Relaxed structures: Fm-3m AgBr(100) on I-42d CuInSe2(110)

6 cells of AgBr(100) on 2 of CuInSe2(110), with [011] along [1-10]; the film is strained by +0.8% and −4.6% in the plane and +2.1% along its normal. The learned potential PET-MAD placed the film on the substrate, for up to three pairs of terminations. DFT then relaxed up to 6 Å on each side of the interface, with the rest of the substrate held and the rest of the film rigid, and the same atoms of each slab alone.

The interface (48 Ag, 48 Br, 22 Cu, 22 In and 44 Se atoms), relaxed in r2SCAN+rVV10:
184
Lattice="4.7131 6.689 0 -9.4933 6.689 0 0 0 57.6" pbc="T T F"
Se -6.941 7.616 6.716
Se 0.162 7.616 6.716
Se -2.388 4.078 6.882
Se -4.778 10.767 6.882
In -9.012 6.515 7.587
In -1.908 6.515 7.587
Cu -6.826 9.763 7.604
Cu 0.277 9.763 7.604
Cu -6.184 6.815 8.825
Cu 0.919 6.815 8.825
Se -5.91 4.343 8.928
Se 1.193 4.343 8.928
In -1.187 3.265 9.029
In -3.577 9.954 9.029
Se -3.761 7.378 9.16
Se 3.342 7.378 9.16
Se -7.209 7.451 10.928
Se -0.106 7.451 10.928
Cu -2.399 6.683 11.035
Cu 4.705 6.683 11.035
In -4.744 3.377 11.052
In 2.359 3.377 11.052
Se -2.302 4.273 11.186
Se -4.692 10.962 11.186
Se -1.115 0.937 12.976
Se -3.506 7.626 12.976
Cu -1.195 3.345 13.1
In -5.942 6.689 13.1
In 1.161 6.689 13.1
Cu -3.585 10.034 13.1
Se 1.099 4.08 13.223
Se -1.291 10.769 13.223
Se -2.453 4.08 15.022
Se -4.843 10.769 15.022
In 0 0 15.146
Cu -4.747 3.344 15.146
Cu 2.357 3.344 15.146
In -2.39 6.689 15.146
Se -7.057 7.626 15.269
Se 0.046 7.626 15.269
Se -5.862 4.282 17.068
Se 1.241 4.282 17.068
In -1.195 3.345 17.191
Cu -5.942 6.689 17.191
Cu 1.161 6.689 17.191
In -3.585 10.034 17.191
Se -3.648 7.424 17.315
Se 3.455 7.424 17.315
Se -7.199 7.424 19.113
Se -0.096 7.424 19.113
Cu 0 0 19.237
In -4.747 3.344 19.237
In 2.357 3.344 19.237
Cu -2.39 6.689 19.237
Se -2.31 4.282 19.36
Se -4.701 10.971 19.36
Se -1.115 0.937 21.159
Se -3.506 7.626 21.159
Cu -1.195 3.345 21.282
In -5.942 6.689 21.282
In 1.161 6.689 21.282
Cu -3.585 10.034 21.282
Se 1.099 4.08 21.406
Se -1.291 10.769 21.406
Se -2.425 4.061 23.223
Se -4.849 10.785 23.169
Cu -4.724 3.335 23.323
In -2.386 6.672 23.329
In 4.686 6.697 23.332
Cu -7.126 10.04 23.309
Se -7.091 7.639 23.43
Se 0.055 7.614 23.482
Se -5.841 4.292 25.247
Se 1.304 4.296 25.237
In -3.539 10.023 25.292
In -1.129 3.369 25.407
Cu -6.124 6.677 25.393
Se -3.779 7.437 25.416
Cu 1.101 6.681 25.474
Se 3.426 7.442 25.51
Cu -9.032 6.588 26.816
Cu -2.15 6.658 26.878
In -6.907 9.933 27.257
In 0.072 9.903 27.31
Se -2.33 4.373 27.478
Se -6.958 7.376 27.523
Se -0.028 7.372 27.465
Se -4.55 10.993 27.478
Ag 0.377 1.425 29.045
Br 0.857 4.3 29.146
Br -5.422 3.896 29.795
Ag -3.367 9.883 29.777
Ag -5.795 6.648 30.003
Br -2.924 7.087 30.028
Br -2.044 1.659 30.149
Ag -0.005 7.052 30.142
Ag -1.912 4.523 30.247
Ag 2.845 5.54 30.524
Br -5.909 9.322 30.555
Br -3.861 12.617 30.611
Ag 0.353 4.892 32.355
Br -0.062 7.604 32.809
Br -2.414 4.402 32.961
Ag -2.937 7.22 32.976
Ag -1.946 1.567 33.095
Br 0.719 2.299 33.096
Ag -5.103 3.703 33.096
Br -5.59 6.44 33.091
Br -3.096 9.936 33.15
Br 2.973 5.455 33.247
Ag -8.406 6.146 33.291
Ag -5.887 9.273 33.267
Br -2.035 1.576 36.019
Ag 0.725 2.133 36.019
Br -5.2 3.805 36.019
Ag -2.439 4.363 36.019
Br 0.321 4.92 36.019
Ag 3.082 5.477 36.019
Br -8.364 6.035 36.019
Ag -5.604 6.592 36.019
Br -2.843 7.15 36.019
Ag -0.083 7.707 36.019
Br -6.008 9.379 36.019
Ag -3.247 9.937 36.019
Ag -2.035 1.576 38.949
Br 0.725 2.133 38.949
Ag -5.2 3.805 38.949
Br -2.439 4.363 38.949
Ag 0.321 4.92 38.949
Br 3.082 5.477 38.949
Ag -8.364 6.035 38.949
Br -5.604 6.592 38.949
Ag -2.843 7.15 38.949
Br -0.083 7.707 38.949
Ag -6.008 9.379 38.949
Br -3.247 9.937 38.949
Br -2.035 1.576 41.879
Ag 0.725 2.133 41.879
Br -5.2 3.805 41.879
Ag -2.439 4.363 41.879
Br 0.321 4.92 41.879
Ag 3.082 5.477 41.879
Br -8.364 6.035 41.879
Ag -5.604 6.592 41.879
Br -2.843 7.15 41.879
Ag -0.083 7.707 41.879
Br -6.008 9.379 41.879
Ag -3.247 9.937 41.879
Ag -2.035 1.576 44.809
Br 0.725 2.133 44.809
Ag -5.2 3.805 44.809
Br -2.439 4.363 44.809
Ag 0.321 4.92 44.809
Br 3.082 5.477 44.809
Ag -8.364 6.035 44.809
Br -5.604 6.592 44.809
Ag -2.843 7.15 44.809
Br -0.083 7.707 44.809
Ag -6.008 9.379 44.809
Br -3.247 9.937 44.809
Br -2.033 1.577 47.674
Br -5.198 3.807 47.674
Br 0.323 4.922 47.674
Br -8.362 6.037 47.674
Br -2.841 7.152 47.674
Br -6.005 9.381 47.674
Ag 0.723 2.133 47.97
Ag -2.441 4.362 47.97
Ag 3.08 5.477 47.97
Ag -5.606 6.592 47.97
Ag -0.085 7.707 47.97
Ag -3.249 9.936 47.97
Ag -2.019 1.591 50.472
Ag -5.183 3.821 50.472
Ag 0.338 4.936 50.472
Ag -8.347 6.051 50.472
Ag -2.826 7.165 50.472
Ag -5.991 9.395 50.472
Br 0.741 2.15 50.852
Br -2.424 4.38 50.852
Br 3.097 5.495 50.852
Br -5.588 6.61 50.852
Br -0.067 7.725 50.852
Br -3.232 9.954 50.852

The strained slab of Fm-3m AgBr(100) alone (48 Ag and 48 Br atoms), relaxed in r2SCAN+rVV10:
96
Lattice="4.7131 6.689 0 -9.4933 6.689 0 0 0 34.56" pbc="T T F"
Br 0.035 4.04 6.774
Br -4.346 12.197 6.766
Br -2.762 6.707 6.96
Br 2.233 7.942 7.011
Br -0.898 10.482 6.969
Br -6.085 8.931 7.068
Ag 0.557 1.401 7.392
Ag 2.454 5.033 7.409
Ag -6.4 6.312 7.377
Ag -0.157 6.883 7.356
Ag -3.388 9.349 7.422
Ag -2.9 3.93 7.455
Ag 0.351 4.926 9.604
Ag -8.397 6.079 9.635
Ag -5.106 3.77 9.833
Ag -2.936 7.25 9.809
Ag -2.092 1.627 9.934
Ag -5.992 9.367 10.01
Br 0.708 2.118 10.099
Br -2.351 4.426 10.133
Br 3.042 5.497 10.1
Br -5.613 6.534 10.104
Br -0.158 7.7 10.1
Br -3.257 10.048 10.121
Br -2.056 1.573 12.985
Ag 0.705 2.13 12.985
Br -5.22 3.803 12.985
Ag -2.46 4.36 12.985
Br 0.301 4.918 12.985
Ag 3.061 5.475 12.985
Br -8.385 6.032 12.985
Ag -5.624 6.59 12.985
Br -2.864 7.147 12.985
Ag -0.103 7.705 12.985
Br -6.028 9.377 12.985
Ag -3.268 9.934 12.985
Ag -2.056 1.573 15.915
Br 0.705 2.13 15.915
Ag -5.22 3.803 15.915
Br -2.46 4.36 15.915
Ag 0.301 4.918 15.915
Br 3.061 5.475 15.915
Ag -8.385 6.032 15.915
Br -5.624 6.59 15.915
Ag -2.864 7.147 15.915
Br -0.103 7.705 15.915
Ag -6.028 9.377 15.915
Br -3.268 9.934 15.915
Br -2.056 1.573 18.845
Ag 0.705 2.13 18.845
Br -5.22 3.803 18.845
Ag -2.46 4.36 18.845
Br 0.301 4.918 18.845
Ag 3.061 5.475 18.845
Br -8.385 6.032 18.845
Ag -5.624 6.59 18.845
Br -2.864 7.147 18.845
Ag -0.103 7.705 18.845
Br -6.028 9.377 18.845
Ag -3.268 9.934 18.845
Ag -2.056 1.573 21.776
Br 0.705 2.13 21.776
Ag -5.22 3.803 21.776
Br -2.46 4.36 21.776
Ag 0.301 4.918 21.776
Br 3.061 5.475 21.776
Ag -8.385 6.032 21.776
Br -5.624 6.59 21.776
Ag -2.864 7.147 21.776
Br -0.103 7.705 21.776
Ag -6.028 9.377 21.776
Br -3.268 9.934 21.776
Br -2.054 1.575 24.64
Br -5.218 3.804 24.64
Br 0.303 4.919 24.64
Br -8.383 6.034 24.64
Br -2.862 7.149 24.64
Br -6.026 9.379 24.64
Ag 0.703 2.13 24.936
Ag -2.462 4.36 24.936
Ag 3.059 5.474 24.936
Ag -5.626 6.589 24.936
Ag -0.105 7.704 24.936
Ag -3.27 9.934 24.936
Ag -2.039 1.589 27.438
Ag -5.204 3.818 27.438
Ag 0.317 4.933 27.438
Ag -8.368 6.048 27.438
Ag -2.847 7.163 27.438
Ag -6.012 9.392 27.438
Br 0.72 2.148 27.818
Br -2.445 4.378 27.818
Br 3.076 5.492 27.818
Br -5.609 6.607 27.818
Br -0.088 7.722 27.818
Br -3.252 9.952 27.818
